Relaxed structures from a DFT study of an O vacancy near the interface of SiO2 on Si(001)

They can include metastable forms and reference structures, such as a clean host or a free molecule. Learned potentials proposed many of the starting structures, and made any amorphous part.

A periodic cell (H6O85Si166, charge -2), relaxed in HSE06:
257
Lattice="12.1738 0 0 0 12.1738 0 -0.3008 0.1299 29.8115" pbc="T T T"
O 0.984 8.336 0.051
Si 9.388 11.268 0.146
O 3.776 1.393 0.236
O 5.998 6.065 0.16
Si 2.475 8.989 0.403
Si 12.029 3.972 0.536
O 10.444 10.113 0.526
Si 2.213 0.975 0.592
Si 4.493 5.551 0.647
Si 5.256 1.919 0.711
Si 7.484 6.599 0.733
Si 11.767 7.653 0.696
Si 7.141 10.571 0.663
Si 9.691 3.333 0.929
O 9.879 0.324 1.051
Si 2.316 11.009 1.705
Si 3.525 7.353 1.822
Si 6.112 0.085 1.941
Si 1.085 2.526 1.975
Si 12.136 5.801 1.986
Si 7.222 8.591 1.964
Si 10.928 9.428 1.952
Si 4.816 3.737 2.093
Si 8.458 4.953 2.081
Si 9.685 1.431 2.242
Si 5.33 8.008 3.248
Si 0.528 10.42 3.194
Si 4.174 11.562 3.16
Si 2.911 3.146 3.336
Si 1.769 6.639 3.259
Si 7.817 0.703 3.439
Si 6.657 4.283 3.418
Si 10.288 5.581 3.404
Si 9.056 9.097 3.358
Si 11.61 1.79 3.466
Si 1.138 8.544 4.549
Si 3.554 1.227 4.569
Si 6.003 6.178 4.647
Si 4.758 9.805 4.636
Si 10.891 3.688 4.689
Si 2.383 4.931 4.735
Si 8.446 10.972 4.676
Si -0.049 12.113 4.74
Si 7.212 2.485 4.8
Si 9.66 7.347 4.785
Si 1.788 0.609 6.021
Si 5.34 1.833 6.026
Si 0.532 4.312 6.045
Si 4.216 5.535 6.049
Si 11.535 7.977 6.028
Si 2.938 9.156 5.978
Si 6.602 10.369 6.015
Si 9.082 3.081 6.075
Si 7.805 6.742 6.068
Si 10.265 11.556 6.057
Si 9.678 1.235 7.394
Si 1.155 2.46 7.363
Si 4.79 3.677 7.381
Si 8.439 4.905 7.411
Si -0.062 6.137 7.39
Si 3.58 7.358 7.383
Si 7.208 8.562 7.415
Si 10.886 9.757 7.424
Si 2.368 10.968 7.381
Si 5.995 12.195 7.38
Si 7.834 0.639 8.728
Si 11.506 1.86 8.734
Si 2.968 3.078 8.733
Si 10.282 5.523 8.743
Si 1.764 6.727 8.744
Si 4.181 11.572 8.744
Si 6.613 4.272 8.753
Si 5.397 7.942 8.772
Si 9.051 9.141 8.771
Si 0.539 10.398 8.754
Si -0.063 0.059 10.108
Si 3.572 1.246 10.083
Si 7.244 2.458 10.105
Si 10.91 3.693 10.095
Si 2.386 4.898 10.101
Si 5.998 6.091 10.125
Si 9.647 7.302 10.13
Si 1.132 8.55 10.083
Si 4.794 9.769 10.114
Si 8.448 10.998 10.092
Si 5.402 1.844 11.432
Si 11.491 7.924 11.446
Si 2.955 9.139 11.431
Si 6.622 10.399 11.45
Si 10.273 11.628 11.444
Si 1.757 0.664 11.473
Si 9.076 3.099 11.451
Si 0.583 4.272 11.458
Si 4.181 5.491 11.508
Si 7.827 6.671 11.498
Si 9.694 1.298 12.808
Si 4.815 3.632 12.835
Si -0.016 6.097 12.79
Si 3.542 7.346 12.834
Si 7.202 8.547 12.766
Si 10.849 9.768 12.751
Si 2.342 10.962 12.754
Si 6.01 12.226 12.813
Si 1.201 2.485 12.883
Si 8.459 4.854 12.903
Si 7.843 0.747 14.143
Si 5.386 7.979 14.136
Si 9.006 9.196 14.092
Si 0.515 10.321 14.077
Si 4.152 11.559 14.109
Si 11.51 1.9 14.199
Si 10.377 5.496 14.16
Si 1.752 6.693 14.23
Si 3.064 3.013 14.281
Si 6.591 4.209 14.258
Si 5.989 6.156 15.446
Si 9.746 7.393 15.39
Si 8.386 11.062 15.409
Si -0.084 12.15 15.404
Si 1.077 8.54 15.541
Si 4.794 9.789 15.512
Si 3.606 1.097 15.616
Si 10.944 3.709 15.626
Si 2.524 4.9 15.591
Si 7.16 2.381 15.735
Si 7.962 6.58 16.585
Si 6.457 10.928 16.745
Si 10.296 11.424 16.698
Si 1.789 0.1 16.795
Si 2.865 9.355 16.791
Si 8.902 3.549 16.868
Si 0.709 4.317 16.921
Si 11.27 8.445 16.854
Si 5.55 1.035 16.99
Si 4.337 5.581 16.993
O 8.298 5.058 17.075
O 10.752 9.94 17.212
O 2.337 10.814 17.287
O 0.42 5.757 17.617
H 4.822 4.349 17.682
O 7.867 7.636 17.816
H 10.05 0.121 17.876
O 3.142 8.432 18.125
O 6.904 10.154 18.131
O 1.273 0.75 18.193
O 1.091 3.322 18.152
O 9.226 3.109 18.41
O 11.357 7.828 18.359
Si 4.204 7.309 18.637
Si 11.702 6.333 18.833
Si 7.091 8.674 18.767
O 10.355 5.466 18.94
Si 1.611 2.076 19.038
O 5.609 8.058 18.955
Si 4.62 1.286 19.21
O 3.222 2.155 19.212
Si 9.675 4.151 19.582
O 4.32 11.953 19.748
O 3.751 6.717 20.094
O 7.999 8.809 20.089
O 5.649 2.054 20.188
O 0.364 6.316 20.187
O 0.801 1.999 20.432
O 8.419 4.637 20.436
O 10.793 3.432 20.456
H 2.152 10.964 20.592
O 6.076 5.676 20.786
O 10.607 0.909 21.124
O 7.986 1.374 21.104
H 2.394 7.925 21.083
O 8.895 11.109 21.101
Si 3.473 11.382 21.057
Si 11.556 2.221 21.177
Si 4.729 6.364 21.368
Si 8.201 9.691 21.438
Si 6.543 1.956 21.54
Si 7.27 4.88 21.525
Si 9.159 0.417 21.67
Si 0.5 6.953 21.667
O 1.672 8.053 21.701
O 4.221 10.118 21.723
O 6.732 9.899 22.021
O 3.358 0.449 22.075
O 6.754 3.463 22.088
O 5.115 7.724 22.118
O 11.287 7.665 22.055
O 3.985 5.297 22.306
O 9.133 8.973 22.523
Si 5.332 9.277 22.53
O 0.748 5.7 22.649
O 5.832 1.056 22.672
O 11.778 2.672 22.706
O 7.753 5.782 22.776
O 3.95 2.742 23.084
Si 4.274 1.157 23.223
O 9.932 4.526 23.23
Si 10.348 8.209 23.241
O 9.078 0.509 23.279
Si 3.869 4.259 23.551
Si 10.997 3.489 23.866
Si 8.921 5.606 23.884
O 9.707 6.992 24.095
O 5.438 9.348 24.124
O 2.435 4.484 24.234
Si 1.067 5.301 24.176
O 11.222 9.109 24.254
O 11.266 0.179 24.58
O 4.019 0.5 24.646
Si 9.855 0.9 24.643
O 5.016 4.59 24.647
O 1.578 11.776 24.577
O -0.102 4.319 24.732
O 10.125 2.49 24.77
Si 3.117 11.16 24.884
O 1.15 6.636 25.049
O 4.784 7.113 25.234
O 8.354 5.098 25.296
Si 5.478 8.548 25.517
Si 0.356 12.026 25.545
O 8.983 0.481 25.912
Si 4.901 5.642 25.876
O 7.077 8.414 25.855
Si 11.189 9.329 25.873
O 9.603 9.399 26.186
O -0.182 10.664 26.31
O 0.662 1.143 26.484
Si 1.107 7.292 26.528
O 11.848 8.053 26.643
O 2.271 8.377 26.648
O 2.924 11.029 26.65
Si 7.723 5.089 26.781
O 3.631 5.218 26.753
O 6.233 5.695 26.775
O 4.759 9.166 26.829
Si 8.105 9.266 26.761
O 7.481 10.755 26.899
Si 3.217 9.564 27.227
Si 8.278 12.117 27.237
O 7.49 3.572 27.264
O 1.861 3.426 27.629
O 1.318 6.075 27.597
Si 0.768 2.18 27.727
O 7.295 1.055 27.849
Si 2.463 4.928 27.828
O 8.69 5.951 27.758
H 11.613 2.777 27.852
O 8.241 8.552 28.203
O 9.352 11.758 28.396
Si 7.307 2.54 28.485
Si 8.762 7.16 28.865
O 3.013 9.461 28.858
O 1.129 1.211 28.986
H 6.047 10.475 29.241
O 5.892 2.619 29.291
O 3.197 5.154 29.266
O 8.564 2.837 29.438
O 10.291 7.387 29.399

A periodic cell (H12O171Si332, charge +2), relaxed in HSE06:
515
Lattice="12.1738 12.1738 0 -12.1738 12.1738 0 -0.3008 0.1299 29.8115" pbc="T T T"
O 0.972 8.285 0.017
O 0.973 20.495 0.046
O 5.979 6.062 0.114
Si -2.794 11.249 0.146
O 5.985 18.26 0.105
Si 9.389 11.247 0.155
O -8.361 13.508 0.169
O 3.826 13.51 0.244
Si 2.467 8.934 0.413
O -1.74 10.084 0.512
Si -9.897 13.019 0.479
Si 2.447 21.12 0.482
O -1.733 22.266 0.532
Si 4.487 5.534 0.619
Si -0.461 7.682 0.617
Si 7.142 10.557 0.65
Si 2.27 13.071 0.563
Si 4.507 17.71 0.633
Si -4.718 6.655 0.679
Si -5.042 10.573 0.657
Si 5.315 14.016 0.711
Si -6.897 14.068 0.683
Si -4.706 18.784 0.672
Si -0.442 19.84 0.672
Si -0.252 16.071 0.753
Si -2.725 3.269 0.92
Si -2.598 15.462 0.924
O -2.28 12.478 1.038
O 9.898 12.484 1.055
Si -0.353 3.811 1.165
Si -9.849 10.974 1.728
Si 2.322 10.959 1.7
Si 3.531 7.325 1.817
Si 3.528 19.487 1.838
Si 7.215 8.576 1.941
Si -6.058 12.256 1.938
Si 1.247 2.374 1.965
Si -4.975 8.603 1.96
Si -1.256 9.425 1.954
Si 6.112 12.206 1.967
Si 1.128 14.594 1.962
Si 4.846 15.878 2.041
Si -3.747 17.146 2.05
Si -0.063 18.028 2.008
Si -1.257 21.592 1.966
Si -3.783 5.003 2.051
Si -0.072 5.905 2.066
Si -7.338 15.894 2.053
Si -2.501 13.571 2.24
Si 9.621 13.563 2.244
Si 5.332 8.001 3.243
Si 0.526 10.41 3.188
Si 4.166 11.535 3.173
Si -7.989 11.563 3.167
Si 0.513 22.596 3.192
Si 1.797 6.665 3.291
Si -6.852 8.006 3.256
Si -3.136 9.102 3.348
Si 2.938 15.308 3.307
Si 1.769 18.811 3.276
Si -0.616 1.858 3.438
Si 2.974 3.15 3.357
Si -1.96 5.571 3.423
Si -4.367 12.871 3.444
Si -5.523 16.452 3.407
Si 6.631 16.455 3.417
Si -1.919 17.728 3.406
Si -3.134 21.255 3.354
Si 7.782 12.847 3.474
Si -0.58 13.955 3.464
Si 5.996 6.171 4.639
Si 1.137 8.559 4.573
Si -7.422 9.802 4.644
Si 4.755 9.787 4.645
Si -8.605 13.39 4.59
Si 3.55 13.391 4.565
Si 1.134 20.724 4.561
Si -1.307 3.717 4.731
Si 2.368 4.925 4.742
Si -6.184 6.177 4.651
Si -3.732 10.972 4.679
Si 8.447 10.951 4.689
Si -0.047 12.108 4.737
Si -1.29 15.85 4.703
Si 2.377 17.081 4.725
Si -0.034 24.317 4.715
Si -2.533 7.372 4.791
Si -4.962 14.661 4.797
Si 7.203 14.662 4.803
Si -2.517 19.512 4.78
Si 4.212 5.533 6.05
Si -0.646 7.976 6.035
Si 2.941 9.157 5.999
Si -5.577 10.37 6.019
Si 6.594 10.365 6.024
Si 10.268 11.582 6.045
Si -10.389 12.804 6.026
Si 1.785 12.784 6.023
Si -6.825 14.015 6.04
Si 5.328 14.01 6.028
Si 0.53 16.478 6.049
Si 4.202 17.702 6.048
Si -0.645 20.147 6.029
Si 2.933 21.332 5.987
Si 0.527 4.32 6.067
Si -4.383 6.737 6.074
Si -1.913 11.56 6.056
Si -3.102 15.248 6.085
Si 9.056 15.251 6.098
Si -4.374 18.904 6.064
Si 1.141 2.465 7.381
Si -3.748 4.911 7.426
Si -0.074 6.145 7.407
Si 3.572 7.352 7.393
Si -4.972 8.564 7.418
Si 7.207 8.556 7.412
Si -1.295 9.762 7.426
Si -9.822 10.971 7.382
Si 2.364 10.973 7.391
Si -6.184 12.195 7.387
Si 5.986 12.199 7.382
Si -2.504 13.405 7.403
Si 9.669 13.41 7.41
Si 1.145 14.629 7.371
Si -7.396 15.855 7.392
Si 4.776 15.852 7.388
Si -3.742 17.076 7.417
Si -0.066 18.308 7.391
Si 3.569 19.528 7.384
Si -1.281 21.944 7.412
Si 2.956 3.087 8.748
Si -8.005 11.582 8.746
Si -4.348 12.814 8.739
Si 7.82 12.817 8.737
Si -0.678 14.034 8.743
Si 2.956 15.254 8.743
Si -1.899 17.698 8.745
Si 1.755 18.9 8.749
Si -0.682 1.866 8.752
Si -1.906 5.528 8.758
Si 1.755 6.731 8.757
Si -6.788 7.941 8.772
Si 5.394 7.942 8.774
Si -3.132 9.146 8.775
Si 0.533 10.4 8.759
Si 4.176 11.583 8.754
Si -5.57 16.449 8.762
Si 6.596 16.449 8.763
Si -3.125 21.328 8.761
Si 0.532 22.575 8.763
Si -1.282 3.701 10.112
Si 2.365 4.905 10.118
Si -2.541 7.311 10.14
Si 1.122 8.555 10.093
Si -7.394 9.77 10.112
Si 4.788 9.773 10.114
Si -3.737 10.999 10.101
Si 8.435 11 10.094
Si -12.25 12.234 10.118
Si -0.074 12.232 10.115
Si -8.616 13.425 10.092
Si 3.566 13.428 10.098
Si -4.941 14.635 10.113
Si 7.233 14.638 10.115
Si -1.275 15.87 10.101
Si 2.373 17.075 10.111
Si -6.183 18.269 10.133
Si 5.984 18.271 10.134
Si -2.531 19.485 10.123
Si 1.124 20.723 10.088
Si 2.949 9.147 11.435
Si 10.255 11.633 11.449
Si -6.784 14.024 11.441
Si -0.695 20.102 11.45
Si 2.946 21.31 11.438
Si -3.118 3.113 11.47
Si 0.558 4.285 11.478
Si 4.169 5.502 11.513
Si -4.364 6.682 11.509
Si -0.698 7.933 11.455
Si -5.566 10.399 11.454
Si 6.612 10.403 11.457
Si -1.913 11.628 11.452
Si -10.431 12.842 11.481
Si 1.746 12.841 11.478
Si 5.396 14.029 11.451
Si -3.11 15.281 11.459
Si 0.568 16.452 11.467
Si 4.169 17.671 11.519
Si -4.351 18.856 11.499
Si -0.048 6.113 12.812
Si 3.531 7.357 12.84
Si -4.993 8.553 12.783
Si 7.189 8.552 12.774
Si -1.341 9.771 12.766
Si -9.847 10.96 12.755
Si 2.331 10.967 12.759
Si -6.178 12.226 12.815
Si 6.002 12.23 12.825
Si -2.489 13.476 12.81
Si 9.674 13.477 12.814
Si -7.372 15.819 12.836
Si -0.035 18.277 12.799
Si -1.345 21.944 12.752
Si 1.176 2.49 12.889
Si -3.738 4.874 12.924
Si 1.188 14.662 12.885
Si 4.814 15.823 12.853
Si -3.722 17.041 12.909
Si 3.531 19.521 12.851
Si 5.375 7.981 14.149
Si -3.189 9.205 14.109
Si 8.988 9.204 14.101
Si 0.503 10.33 14.084
Si -8.035 11.548 14.107
Si 4.142 11.555 14.115
Si -4.343 12.927 14.141
Si 0.494 22.499 14.073
Si -0.69 1.907 14.205
Si -1.838 5.53 14.192
Si 1.734 6.713 14.23
Si -6.803 7.981 14.164
Si 7.83 12.933 14.162
Si -0.675 14.08 14.202
Si -1.811 17.682 14.181
Si 1.734 18.867 14.24
Si -9.13 15.202 14.271
Si 3.057 15.186 14.277
Si -5.598 16.407 14.259
Si 6.574 16.417 14.299
Si -2.474 7.423 15.448
Si -3.798 11.076 15.419
Si 8.375 11.069 15.423
Si -0.093 12.16 15.409
Si -2.459 19.58 15.41
Si -0.109 24.324 15.402
Si -6.194 6.189 15.519
Si -7.406 9.787 15.538
Si 4.774 9.785 15.526
Si -6.199 18.34 15.475
Si 1.042 20.717 15.539
Si -1.27 3.721 15.625
Si 2.502 4.917 15.579
Si 1.055 8.552 15.551
Si -8.59 13.275 15.583
Si 3.596 13.273 15.611
Si -1.238 15.883 15.636
Si 2.507 17.061 15.591
Si -5.02 14.576 15.715
Si 7.147 14.576 15.755
Si -4.23 18.768 16.631
Si -4.237 6.632 16.708
Si 6.441 10.927 16.747
Si -1.888 11.449 16.707
Si 10.284 11.424 16.716
Si -9.358 9.358 16.798
Si 2.841 9.353 16.809
Si -5.726 10.926 16.752
Si -10.397 12.279 16.77
Si 1.787 12.276 16.794
Si -3.297 3.58 16.899
Si 0.67 4.348 16.882
Si -0.922 8.478 16.873
Si -6.634 13.214 16.926
Si -3.284 15.733 16.866
Si 0.709 16.471 16.934
Si -0.93 20.623 16.867
Si 4.305 5.582 17.001
Si 5.535 13.211 16.986
Si 4.292 17.754 17.02
O -3.888 5.092 17.14
O -3.868 17.245 17.108
O -1.431 9.974 17.241
O -1.433 22.118 17.246
O -9.855 10.828 17.299
O 2.333 10.821 17.303
O 0.354 5.785 17.576
O 0.435 17.936 17.589
H -7.389 16.523 17.691
H 4.781 16.54 17.737
H -2.14 12.334 17.875
H 10.043 12.307 17.887
O -4.328 19.803 17.888
O -4.329 7.637 18.003
O 1.072 3.369 18.123
O 6.879 10.159 18.142
O 3.03 20.6 18.147
O 3.091 8.425 18.15
O -5.279 10.179 18.163
O 1.295 12.938 18.194
O -10.89 12.955 18.166
O 1.099 15.516 18.204
O -2.967 3.136 18.443
O -0.843 7.858 18.381
O -2.964 15.265 18.403
O -0.841 19.981 18.366
Si 4.113 19.493 18.645
Si 4.16 7.303 18.65
Si -0.485 6.36 18.824
Si -5.188 8.713 18.844
Si 7.037 8.685 18.792
Si -0.444 18.494 18.817
O -6.684 8.123 18.926
Si 1.607 2.123 18.982
O -1.827 5.497 19.013
O 5.552 8.075 18.966
O -1.75 17.578 18.978
Si -7.553 13.529 19.108
Si 1.617 14.248 19.061
Si 4.631 13.46 19.211
O -8.955 14.38 19.183
O 3.229 14.325 19.289
Si -2.534 4.18 19.611
Si -2.49 16.282 19.578
O -7.853 12.041 19.758
O 4.325 11.964 19.797
O 0.415 6.348 20.145
O 3.738 6.712 20.13
O -6.492 14.3 20.061
O 0.442 18.502 20.148
O 7.863 8.851 20.168
O 5.719 14.175 20.181
O 3.72 18.966 20.161
O -4.547 8.892 20.321
O 0.801 2.033 20.379
O -3.812 4.681 20.446
O 0.785 14.113 20.449
O -3.734 16.817 20.429
O -1.444 3.44 20.512
H -10.085 11.051 20.526
O -1.441 15.493 20.479
H 2.132 10.985 20.629
O -6.057 17.923 20.765
O 6.096 18.093 20.938
Si -8.778 11.508 20.985
O -4.137 13.608 21.028
H 2.337 20.188 21.017
Si -0.615 2.217 21.125
H 2.372 8.034 21.101
O 8.709 11.182 21.133
Si 3.474 11.364 21.063
O 10.64 13.049 21.064
O -1.574 12.969 21.197
Si -0.638 14.31 21.189
O -3.542 11.11 21.346
O 8.093 13.703 21.285
Si 4.739 6.344 21.369
Si -5.591 14.192 21.391
Si 4.657 18.614 21.447
Si 8.135 9.716 21.504
Si 6.583 14.195 21.546
Si -4.888 17.087 21.494
Si -4.925 4.963 21.557
Si 0.514 6.972 21.623
Si 0.533 19.125 21.626
O 1.643 8.115 21.721
Si -4.172 9.668 21.684
O 4.213 10.078 21.708
Si -3.07 12.605 21.714
Si 9.208 12.605 21.69
O 1.67 20.271 21.704
O -8.051 10.284 21.802
O -0.91 7.625 22.018
O -5.448 15.664 22.032
O -0.886 19.767 22.017
O -8.907 12.696 22.083
O 6.626 15.731 22.055
O 5.055 7.674 22.221
O 3.39 12.524 22.193
O 4.094 5.166 22.272
O -7.339 7.805 22.347
O 6.735 9.791 22.293
O 3.978 17.434 22.301
O -6.323 13.221 22.474
O -2.952 21.228 22.482
O 0.815 5.713 22.595
O -3.107 8.893 22.592
Si 5.254 9.236 22.595
O -5.563 9.78 22.567
O 0.844 17.885 22.615
O -0.322 2.626 22.662
Si -7.101 9.353 22.66
O 5.896 13.259 22.685
O -0.4 14.808 22.713
O -4.358 5.761 22.843
O -4.415 17.95 22.777
Si -7.811 13.301 23.101
Si -1.822 8.157 23.222
Si 4.359 13.297 23.215
O 3.934 14.852 23.171
O -2.198 16.731 23.198
Si -1.798 20.377 23.182
O -2.195 4.424 23.27
O 9.346 12.576 23.305
O -3.173 12.82 23.316
O -8.192 14.824 23.349
Si 3.888 16.4 23.545
Si -8.213 16.414 23.588
Si -1.056 3.439 23.846
Si -1.149 15.69 23.843
Si -3.168 5.539 23.907
Si -3.225 17.793 23.856
Si 1.14 5.332 24.117
O -2.373 6.923 24.123
Si 1.119 17.479 24.139
O -2.477 19.202 24.068
O 2.534 4.56 24.244
O -0.927 9.095 24.198
O 5.033 9.426 24.197
O -0.86 21.24 24.191
O 2.474 16.639 24.264
O -7.582 9.655 24.392
O -7.815 12.335 24.44
O 11.7 12.327 24.423
O -10.193 11.208 24.548
O -0.892 12.403 24.474
Si 10.213 12.957 24.604
Si -2.309 13.154 24.631
O 5.061 16.758 24.613
O 0.013 4.31 24.681
O 4.24 12.602 24.678
O -0.065 16.529 24.695
O -7.047 16.731 24.665
O -1.782 2.374 24.813
O -2.011 14.726 24.804
O 1.688 11.969 24.938
O 1.17 6.68 24.983
Si -8.646 11.084 24.986
O 1.248 18.821 25.016
O 4.744 19.305 25.087
O 4.856 7.075 25.163
O -3.726 5.024 25.323
O -3.753 17.265 25.279
Si -11.482 11.814 25.407
Si 5.484 8.529 25.471
O -5.212 8.664 25.523
Si -6.812 8.519 25.577
O 7.109 8.531 25.624
Si 0.22 12.119 25.597
Si 3.079 12.225 25.74
Si -0.993 9.321 25.807
Si 4.943 17.839 25.799
Si -0.913 21.448 25.8
Si 5.006 5.637 25.862
O 9.464 12.434 25.919
O -3.085 12.662 25.937
O -2.596 9.379 26.073
O -2.485 21.569 26.123
O 0.003 22.744 26.209
O -0.248 10.696 26.26
O -10.933 13.072 26.305
Si 1.134 7.303 26.465
Si 1.148 19.45 26.491
O -5.864 5.883 26.618
O -0.292 8.085 26.609
O 2.293 8.42 26.571
Si -4.112 9.301 26.586
Si 8.157 9.27 26.62
O -8.704 10.808 26.57
O 0.332 13.428 26.585
O -0.284 20.187 26.613
O 2.296 20.595 26.604
O 3.27 10.938 26.689
O 2.924 13.494 26.74
O 3.715 17.43 26.74
Si -4.45 5.104 26.751
O 3.74 5.222 26.753
O -4.692 10.79 26.814
O 7.605 10.783 26.793
Si -4.385 17.244 26.756
O -5.843 17.931 26.762
O 4.846 8.988 26.893
O -7.336 8.817 27.066
Si 8.489 12.089 27.141
Si -3.865 12.124 27.216
O -4.7 15.73 27.209
Si 3.333 9.437 27.268
O 7.286 15.821 27.253
H -0.367 2.483 27.436
Si -8.839 9.374 27.368
Si 1.02 2.015 27.511
O 1.376 6.057 27.509
O 7.5 13.288 27.549
Si 1.582 14.039 27.465
O 1.958 3.383 27.556
O 1.818 15.658 27.605
O 1.395 18.276 27.582
Si 2.534 4.914 27.764
O -3.469 5.875 27.783
O -4.886 13.217 27.792
Si 2.527 17.116 27.794
O -3.404 18.047 27.768
O -4.068 8.439 27.945
O -3.955 20.65 28.023
O -2.838 11.716 28.39
O 9.4 11.746 28.424
Si -4.883 14.701 28.429
Si 7.315 14.664 28.359
Si -3.462 7.173 28.78
Si -3.417 19.324 28.798
O 3.023 9.382 28.86
O -9.184 9.474 28.918
O -10.954 13.297 28.859
O 1.287 13.357 28.903
O 3.167 5.129 29.247
H -6.115 10.483 29.218
H 6.071 10.498 29.205
O 5.955 14.566 29.234
O -6.289 14.774 29.244
H -0.152 16.442 29.156
O 3.218 17.301 29.244
O -1.931 7.448 29.311
O 8.589 15.016 29.3
O -3.622 14.984 29.384
O -1.9 19.593 29.36
